Relaxed structures: amorphous Hf67Si25Sr8 oxide

A learned potential made each cell by melting and quenching, and DFT then relaxed it at 0 K.

A cell of the glass, with its volume free (Hf23O67Si9Sr3), relaxed in r2SCAN+rVV10:
102
Lattice="10.9987 0 0 0 10.9987 0 0 0 10.9987" pbc="T T T"
Hf 0.018 0.965 0.027
O 1.886 10.769 0.029
O 9.493 2.304 0.112
Hf 2.269 6.054 0.089
Si 7.598 9.096 0.083
Hf 2.759 2.307 0.299
Hf 10.67 7.883 0.501
Hf 7.329 5.76 0.613
O 6.763 7.795 0.59
O 1.813 8.248 0.705
O 0.43 5.922 0.988
O 4.07 0.651 1.14
O 10.449 10.163 1.05
Hf 7.699 2.609 1.29
O 1.11 2.045 1.423
O 7.849 9.88 1.505
Hf 2.957 9.722 1.608
O 3.505 6.239 1.652
O 9.538 4.238 1.761
O 6.464 4.275 1.875
O 3.912 2.949 2.14
Si 9.275 10.394 2.146
O 9.063 1.019 2.327
Si 4.686 1.508 2.423
O 6.249 1.523 2.42
O 8.131 6.345 2.494
O 10.624 7.766 2.52
Hf 4.378 4.943 2.766
Hf 10.285 5.762 2.851
O 4.393 8.991 3
O 1.652 10.086 2.975
O 8.099 2.953 3.388
Sr 6.888 8.249 3.479
O 9.548 9.79 3.575
O 3.833 0.962 3.7
O 5.783 5.952 3.695
Si 8.966 1.713 3.841
Hf 7.425 4.812 3.803
O 0.799 4.992 3.814
Sr 1.709 2.659 3.854
Hf 0.418 9.037 4.136
O 3.251 4.751 4.353
O 2.431 7.807 4.357
O 10.423 2.013 4.471
Si 3.84 8.602 4.492
O 9.224 5.34 4.615
O 8.312 0.742 4.927
Si 3.967 0.521 5.283
Hf 1.868 6.004 5.271
O 0.21 7.344 5.288
O 4.933 7.715 5.347
O 8.499 7.833 5.322
O 3.678 9.938 5.378
O 6.914 3.938 5.521
O 0.374 10.38 5.554
O 5.429 0.984 5.716
O 2.816 1.272 6.098
Hf 10.256 0.882 6.186
Hf 9.704 6.331 6.286
O 6.878 9.504 6.47
Hf 7.085 0.509 6.611
Si 8.333 8.829 6.569
O 0.438 5.197 6.673
O 3.17 6.439 6.79
Si 4.72 6.904 6.776
Si 6.943 4.562 6.998
O 5.599 5.539 7.012
O 9.158 10.237 6.972
O 8.644 1.723 7.279
O 0.501 1.937 7.251
O 8.257 5.437 7.263
O 9.181 7.966 7.707
O 2.582 3.296 7.879
O 5.207 7.84 8.009
Hf 2.367 1.235 8.087
Hf 0.697 3.833 8.129
O 6.77 3.49 8.203
O 1.015 10.452 8.437
O 6.452 0.794 8.458
O 3.621 10.592 8.639
Hf 10.148 9.603 8.743
O 9.809 3.57 8.935
Sr 4.532 4.193 8.927
Hf 8.177 2.263 9.19
O 9.634 0.362 9.52
O 0.442 8.268 9.619
O 3.932 1.854 9.669
O 0.841 5.035 9.739
O 3.197 7.25 9.723
Hf 2.297 9.301 9.664
O 1.249 2.049 9.795
Hf 5.216 0.28 9.925
Hf 5.182 7.77 9.959
O 6.561 9.623 9.974
O 5.696 5.897 10.374
O 9.04 8.821 10.418
O 7.886 4.04 10.674
O 6.809 1.569 10.785
Hf 10.078 4.487 10.793
O 4.174 9.387 10.835
O 3.061 4.209 10.944
O 9.206 6.336 10.909

A cell of the glass, with its volume free (Hf23O65Si8Sr3), relaxed in r2SCAN+rVV10:
99
Lattice="10.7469 0 0 0 10.7469 0 0 0 10.7469" pbc="T T T"
O 6.565 8.803 0.243
O 1.818 9.818 0.201
O 5.462 0.48 0.305
Hf 2.291 7.879 0.262
Si 8.032 9.581 0.397
O 10.455 3.76 0.464
Si 5.224 9.701 0.687
O 5.35 3.161 0.788
O 0.846 6.484 0.768
O 3.837 6.547 0.856
O 9.005 8.441 0.981
Hf 6.839 1.736 1.061
O 7.974 4.264 1.109
Si 7.863 5.918 1.109
O 2.965 1.243 1.378
O 7.884 0.044 1.46
O 6.399 6.443 1.458
O 2.112 4.425 1.714
Hf 3.513 2.982 1.994
Hf 1.887 10.379 2.114
O 9.03 6.166 2.225
O 2.186 8.123 2.266
O 5.055 9.49 2.297
O 0.717 1.244 2.647
Hf 1.426 6.044 2.697
O 7.309 2.727 2.809
O 0.018 9.731 2.785
Hf 9.092 3.933 2.889
Hf 9.329 8.245 2.943
O 5.191 1.592 3.086
Sr 4.889 7.079 3.334
O 0.206 4.393 3.476
Si 10.325 0.429 3.635
O 4.995 4.087 3.622
O 9.559 2.032 3.708
Si 6.022 2.84 3.793
O 2.943 10.482 3.843
O 2.72 2.874 3.879
O 7.674 7.799 3.94
O 2.875 5.935 4.031
O 0.033 7.069 3.956
Hf 4.958 10.516 4.092
O 8.994 10.235 4.161
Hf 0.777 2.648 4.479
O 8.168 4.674 4.513
O 0.598 0.554 5.016
Hf 3.386 4.356 5.183
O 4.43 8.853 5.192
O 6.544 2.523 5.285
O 6.463 10.36 5.416
Hf 7.909 6.581 5.537
Si 0.275 7.457 5.526
O 6.043 6.092 5.817
O 1.503 8.458 5.754
Hf 2.533 10.237 5.835
O 4.145 0.802 5.904
O 9.572 8.049 5.902
O 10.131 3.051 5.976
O 1.675 3.789 5.974
Hf 8.309 9.971 6.007
Hf 8.197 3.411 6.301
O 4.518 3.546 6.609
O 0.683 6.299 6.614
O 3.488 5.887 6.768
O 7.397 8.308 6.847
O 8.855 5.371 6.895
O 7.846 1.233 7.04
Hf 5.607 1.709 7.122
Hf 5.397 8.937 7.053
Hf 0.233 4.295 7.388
O 9.776 10.302 7.406
O 1.669 0.22 7.499
Hf 5.331 5.243 7.487
O 3.374 8.971 7.477
Hf 2.318 7.307 7.58
O 6.783 3.752 7.685
O 5.657 10.615 7.987
Si 0.452 10.212 8.245
O 9.415 3.058 8.298
O 5.426 7.225 8.387
O 0.754 8.641 8.556
O 1.42 3.537 8.744
Sr 9.262 7.541 8.658
Hf 8.938 1.069 8.791
O 4.857 2.328 8.963
O 10.434 5.386 9.155
O 0.054 0.57 9.399
O 2.347 6.477 9.375
O 5.185 4.964 9.595
O 8.384 10.023 9.649
Sr 2.533 1.217 9.652
Hf 9.001 4.155 9.977
Si 4.689 3.484 10.065
O 7.991 2.171 10.244
O 8.009 6.097 10.225
Hf 1.372 4.722 10.436
Hf 5.356 6.915 10.467
O 4.217 8.789 10.537
O 3.153 3.502 10.557

A cell of the glass, with its volume free (Hf23O66Si9Sr2), relaxed in r2SCAN+rVV10:
100
Lattice="10.8961 0 0 0 10.8961 0 0 0 10.8961" pbc="T T T"
O 2.578 0.405 0.005
Hf 7.665 3.946 0.253
O 0.103 1.303 0.395
O 9.672 3.764 0.487
O 1.087 4.405 0.509
Hf 10.371 5.736 0.808
O 1.048 7.202 0.931
Si 1.306 0.398 1.008
O 9.6 8.093 1.131
Hf 5.768 9.015 1.103
O 5.884 4.679 1.244
O 0.78 9.749 1.224
O 4.27 2.451 1.293
Si 4.404 4.025 1.332
O 4.526 7.428 1.381
O 7.586 2.345 1.539
O 5.48 0.151 1.597
O 8.395 5.364 1.592
O 7.643 9.967 1.724
Si 8.456 8.626 2.147
O 1.688 1.078 2.418
O 7.188 7.653 2.374
Sr 10.268 2.527 2.521
O 3.549 4.793 2.522
Hf 7.11 0.921 2.697
Hf 0.45 8.137 2.697
O 10.639 6.153 2.774
O 9.013 0.621 3.183
Hf 7.223 5.7 3.232
Hf 4.016 7.073 3.276
O 5.032 8.95 3.433
O 9.449 8.783 3.454
O 2.143 7.658 3.615
O 6.911 3.875 3.844
O 1.158 4.102 3.78
Si 2.775 4.17 3.889
O 3.345 2.693 4.174
O 0.821 9.769 4.209
O 5.552 6.268 4.267
Hf 2.179 1.08 4.35
O 0.181 1.36 4.606
Hf 10.577 5.339 4.594
Hf 9.876 10.531 4.634
O 9.468 3.532 4.713
O 8.563 6.19 4.686
O 3.348 10.467 4.698
O 6.864 1.363 4.756
O 3.203 5.374 4.883
Si 4.535 9.393 4.931
O 0.006 7.258 5.145
O 3.846 7.965 5.425
O 8.11 9.597 5.365
Hf 7.468 3.373 5.664
Hf 1.713 8.489 5.686
Hf 8.946 7.79 5.996
O 5.493 9.988 6.062
Hf 10.609 2.445 6.241
Hf 4.698 5.725 6.243
Hf 7.109 0.143 6.345
O 9.227 0.841 6.265
O 1.806 1.973 6.337
O 6.441 4.879 6.408
O 0.311 4.522 6.467
O 10.424 9.33 6.578
O 8.981 3.684 7.137
O 1.653 7.068 7.083
O 2.447 9.718 7.133
O 3.989 4.069 7.196
O 6.782 2.091 7.296
O 9.455 6.363 7.453
O 7.648 8.049 7.5
Si 10.023 4.877 7.595
Hf 3.001 2.551 7.777
O 4.152 6.783 7.956
Hf 9.972 10.536 8.135
O 10.698 1.594 8.194
O 7.882 0.213 8.43
Si 2.567 6.926 8.366
O 3.825 0.998 8.684
Si 7.32 1.729 8.819
O 10.622 4.475 8.999
Hf 2.827 10.084 9.01
O 2.155 5.611 9.182
Hf 8.249 7.368 9.269
O 0.793 10.192 9.262
O 1.944 3.035 9.432
O 9.44 9.115 9.44
O 2.307 8.111 9.483
O 8.495 2.562 9.586
O 7.482 5.475 9.77
O 6.123 1.907 9.906
Hf 10.61 2.721 9.902
O 10.136 6.77 9.994
Sr 5.205 6.356 10.137
Si 2.184 4.451 10.256
Hf 0.273 8.5 10.442
O 4.61 9.817 10.355
O 6.838 8.123 10.519
O 3.709 4.523 10.815
Hf 4.605 0.944 10.868

A cell of the glass, with its volume free (Hf23O65Si8Sr3), relaxed in r2SCAN+rVV10:
99
Lattice="10.7784 0 0 0 10.7784 0 0 0 10.7784" pbc="T T T"
O 8.608 1.09 0.094
O 8.397 6.269 0.056
Hf 1.999 6.79 0.056
O 3.412 10.722 0.199
O 0.833 5.001 0.366
O 3.546 5.452 0.396
O 5.394 3.164 0.674
O 3.336 8.167 0.76
O 8.555 8.905 0.811
O 0.135 10.757 0.858
O 0.352 7.694 1.149
Si 9.819 1.171 1.16
O 10.625 2.592 1.226
Hf 7.071 7.282 1.207
Hf 7.341 10.646 1.375
O 5.942 9.023 1.472
O 2.829 3.468 1.717
Si 6.11 2.923 2.149
O 5.263 6.622 2.187
Hf 0.824 4.225 2.276
Sr 2.239 0.963 2.38
O 6.199 1.332 2.436
O 7.483 3.721 2.361
Hf 3.911 5.118 2.407
O 8.947 0.858 2.471
Hf 4.145 8.486 2.652
O 2.001 5.814 2.785
Hf 10.012 7.302 2.836
O 8.079 6.728 2.854
O 4.125 10.434 2.93
O 10.032 5.155 2.984
O 5.058 3.636 3.219
O 7.299 10.01 3.366
O 2.485 8.274 3.633
O 9.714 9.022 3.656
O 1.345 2.99 3.801
O 0.178 0.686 4.052
Hf 8.26 4.679 4.051
Hf 5.623 10.768 4.233
O 5.342 8.58 4.335
Hf 9.033 10.682 4.289
O 3.819 5.563 4.521
O 0.128 7.029 4.629
Si 0.246 2.181 4.671
O 9.592 2.955 4.658
O 6.415 5.534 4.683
Hf 2.072 6.765 4.778
O 4.553 1.709 4.862
O 7.31 0.758 5.32
O 7.07 3.302 5.279
Hf 5.08 3.814 5.311
Hf 5.258 6.929 5.421
O 9.05 5.522 5.714
O 0.72 1.98 6.22
O 3.277 7.59 6.238
Si 7.192 2.035 6.319
O 5.075 10.351 6.273
O 9.472 10.612 6.431
O 3.337 3.335 6.454
O 1.285 5.713 6.592
Hf 10.125 6.96 6.582
Hf 3.821 1.341 6.745
O 4.878 5.396 6.833
O 8.599 8.22 6.755
O 2.405 10.662 6.812
O 0.665 8.63 6.934
O 5.734 2.215 7.084
Sr 9.966 3.724 7.065
O 5.879 7.786 7.199
Hf 0.466 0.328 7.42
O 8.284 2.157 7.447
Si 5.669 9.399 7.436
Si 8.657 9.634 7.5
Hf 2.886 4.978 7.578
Hf 2.371 8.585 7.857
O 7.107 10.025 7.896
O 9.76 6.148 8.43
O 4.429 9.41 8.525
O 0.084 1.819 8.704
O 7.224 5.263 8.74
Hf 5.47 6.165 8.72
O 3.641 1.561 8.842
O 3.202 6.758 8.793
O 9.637 9.764 8.8
O 1.929 4.036 9.03
O 4.564 4.392 9.048
O 1.603 10.436 9.121
Sr 6.974 2.351 9.459
Si 8.683 5.488 9.458
O 1.102 8.024 9.525
O 9.262 3.959 9.657
Si 2.621 0.723 9.824
Hf 0.338 3.239 10.042
O 5.882 7.506 10.16
O 6.166 0.094 10.503
Hf 3.552 3.495 10.52
Hf 4.872 9.386 10.534
Hf 10.406 9.115 10.601
O 1.98 1.98 10.653

A cell of the glass, with its volume free (Hf23O67Si9Sr3), relaxed in r2SCAN+rVV10:
102
Lattice="11.0728 0 0 0 11.0728 0 0 0 11.0728" pbc="T T T"
O 5.049 4.019 0.151
O 7.83 2.548 0.589
O 4.371 8.969 0.715
Hf 0.42 6.338 0.871
O 5.868 0.326 1.102
O 2.532 10.791 1.243
O 1.879 5.011 1.257
Hf 6.115 5.462 1.32
O 10.038 7.968 1.412
Hf 3.503 3.383 1.524
Hf 6.261 9.191 1.492
O 1.693 2.381 1.601
O 1.606 7.953 1.554
O 9.89 3.002 1.958
Si 8.233 2.963 2.135
O 6.554 7.285 2.101
O 4.423 5.354 2.181
O 7.6 4.466 2.318
O 10.638 5.565 2.429
Hf 3.243 9.056 2.394
O 4.675 2.209 2.487
Hf 1.311 0.685 2.623
O 10.603 10.876 2.593
Hf 0.708 3.901 2.748
O 7.445 10.22 2.665
Hf 0.101 8.82 2.953
Sr 8.632 6.739 3.125
O 4.879 10.036 3.086
Hf 5.857 0.745 3.207
O 7.796 1.789 3.151
O 2.725 3.977 3.411
O 3.501 7.532 3.711
O 1.833 9.933 3.653
Hf 8.866 10.824 3.898
O 9.477 8.944 3.966
O 0.892 2.017 4.05
Hf 3.775 5.455 4.169
O 0.769 7.575 4.383
O 5.41 4.414 4.714
O 0.616 4.499 4.666
O 7.02 0.088 4.924
O 4.993 1.622 5.011
O 9.524 6.047 5.105
Hf 2.503 8.315 5.534
Si 4.899 3.16 5.628
O 9.679 0.102 5.677
Hf 0.379 6.144 5.797
O 2.727 6.152 5.752
Hf 1.203 2.918 5.881
O 3.431 3.758 6.08
O 4.325 8.487 6.246
Si 8.678 6.104 6.459
O 7.892 7.534 6.483
Hf 6.217 0.662 6.579
O 2.301 1.51 6.637
O 10.507 2.42 6.617
O 7.811 4.782 6.619
O 2.077 9.998 6.638
Si 9.691 1.075 6.939
O 5.927 2.785 6.868
O 1.245 7.515 6.989
O 1.008 4.593 7.237
O 8.11 1.463 7.346
O 4.414 11.001 7.257
Si 2.79 0.196 7.367
O 6.775 9.838 7.364
O 9.935 6.191 7.507
Si 7.734 8.591 7.707
Hf 3.054 5.258 7.751
Hf 7.524 3.477 8.057
Hf 4.772 8.808 8.092
O 10.471 0.28 8.165
O 4.157 6.792 8.307
O 9.048 8.825 8.573
Sr 0.829 9.12 8.55
O 6.615 7.766 8.67
O 4.054 3.83 8.765
O 2.388 0.265 8.955
O 9.35 3.682 8.985
Hf 10.993 5.3 8.991
O 6.793 5.016 9.077
O 1.861 5.572 9.374
O 3.265 9.047 9.413
O 6.219 2.301 9.455
O 5.424 10.617 9.642
Si 6.831 6.479 9.692
Si 10.336 0.395 9.787
Si 4.788 3.015 9.926
O 10.9 7.14 10.047
O 8.824 0.936 10.052
O 0.099 1.616 10.443
O 8.208 6.71 10.509
O 10.616 10.041 10.467
Hf 3.585 10.826 10.519
Hf 6.877 0.568 10.555
Hf 9.289 8.454 10.622
O 3.872 1.899 10.707
Sr 3.352 6.921 10.694
Hf 9.728 2.898 10.838
O 5.672 6.625 10.79
O 10.718 4.641 10.895
O 7.607 9.593 11.047

A cell of the glass, with its volume free (Hf23O65Si8Sr3), relaxed in r2SCAN+rVV10:
99
Lattice="10.8214 0 0 0 10.8214 0 0 0 10.8214" pbc="T T T"
Hf 5.112 4.603 0.043
O 5.394 8.646 0.008
Hf 8.29 4.966 0.111
O 2.953 6.407 0.273
Hf 1.592 7.881 0.262
O 10.497 7.386 0.415
O 8.403 9.044 0.368
O 10.505 0.562 0.756
Hf 10.817 2.968 0.917
O 6.807 4.166 1.207
O 9.943 4.867 1.264
O 5.377 6.181 1.338
Hf 6.757 8.052 1.29
Hf 3.338 10.623 1.302
O 4.21 3.4 1.408
O 1.655 3.903 1.541
O 2.832 8.664 1.695
O 2.374 1.432 1.817
Sr 6.1 1.769 1.937
Hf 9.173 10.201 1.857
O 7.951 6.444 2.082
O 8.391 1.387 2.157
Si 2.81 2.975 2.177
Hf 3.772 6.96 2.301
Hf 9.987 6.632 2.395
O 7.291 9.692 2.52
O 1.339 6.689 2.671
O 9.981 8.591 2.742
O 4.651 10.716 2.699
O 10.593 2.647 2.904
O 5.362 8.041 2.923
Hf 6.367 5.269 3.099
Si 9.358 1.751 3.397
O 4.359 5.455 3.646
O 9.883 0.213 3.671
O 6.554 3.467 3.739
O 3.066 3.012 3.803
O 2.077 9.924 4.032
Hf 5.941 9.796 4.083
O 9.841 5.768 4.264
Si 1.542 6.732 4.284
O 2.976 7.526 4.476
O 6.122 0.873 4.683
O 8.818 2.411 4.749
O 6.916 6.135 4.793
O 1.729 5.285 4.893
Hf 0.299 10.248 5.043
O 0.437 7.63 5.126
Si 2.917 9.053 5.095
Hf 3.529 4.43 5.302
Sr 3.371 1.163 5.423
Sr 0.178 3.371 5.442
O 4.353 9.64 5.369
Hf 6.933 2.495 5.507
O 6.865 8.733 5.55
O 0.89 1.101 5.604
Si 10.072 6.579 5.653
Si 7.201 7.217 5.941
O 5.151 3.471 6.094
O 8.788 7.216 6.329
O 9.692 9.793 6.298
O 2.051 9.267 6.477
O 2.432 3.167 6.622
O 10.752 5.694 6.809
O 7.67 1.226 7.015
O 3.843 5.502 7.022
O 7.421 3.816 7.097
O 6.446 6.659 7.303
Hf 5.729 4.765 7.71
Hf 8.61 10.408 7.712
O 9.972 3.496 7.877
O 3.95 7.865 8.106
O 1.963 0.578 8.328
O 4.34 1.817 8.35
Si 10.59 4.929 8.255
Hf 2.736 9.447 8.393
Hf 2.489 2.678 8.543
O 7.627 8.837 8.528
Hf 8.153 2.586 8.625
O 4.791 10.099 8.636
O 9.523 1.032 8.785
O 1.33 4.808 8.756
Hf 3.031 6.091 8.83
Hf 5.774 8.051 8.974
O 10.233 9.442 9.022
O 1.692 7.687 9.078
O 9.58 5.814 9.216
Si 5.165 0.773 9.294
O 3.751 4.094 9.371
O 5.072 6.101 9.388
O 6.728 1.185 9.459
O 6.67 4.084 9.493
Hf 0.365 0.397 9.703
Hf 9.154 7.892 9.69
O 1.054 2.32 10.043
O 7.434 6.841 10.341
O 9.082 3.176 10.429
O 1.991 9.849 10.409
O 4.512 0.735 10.805
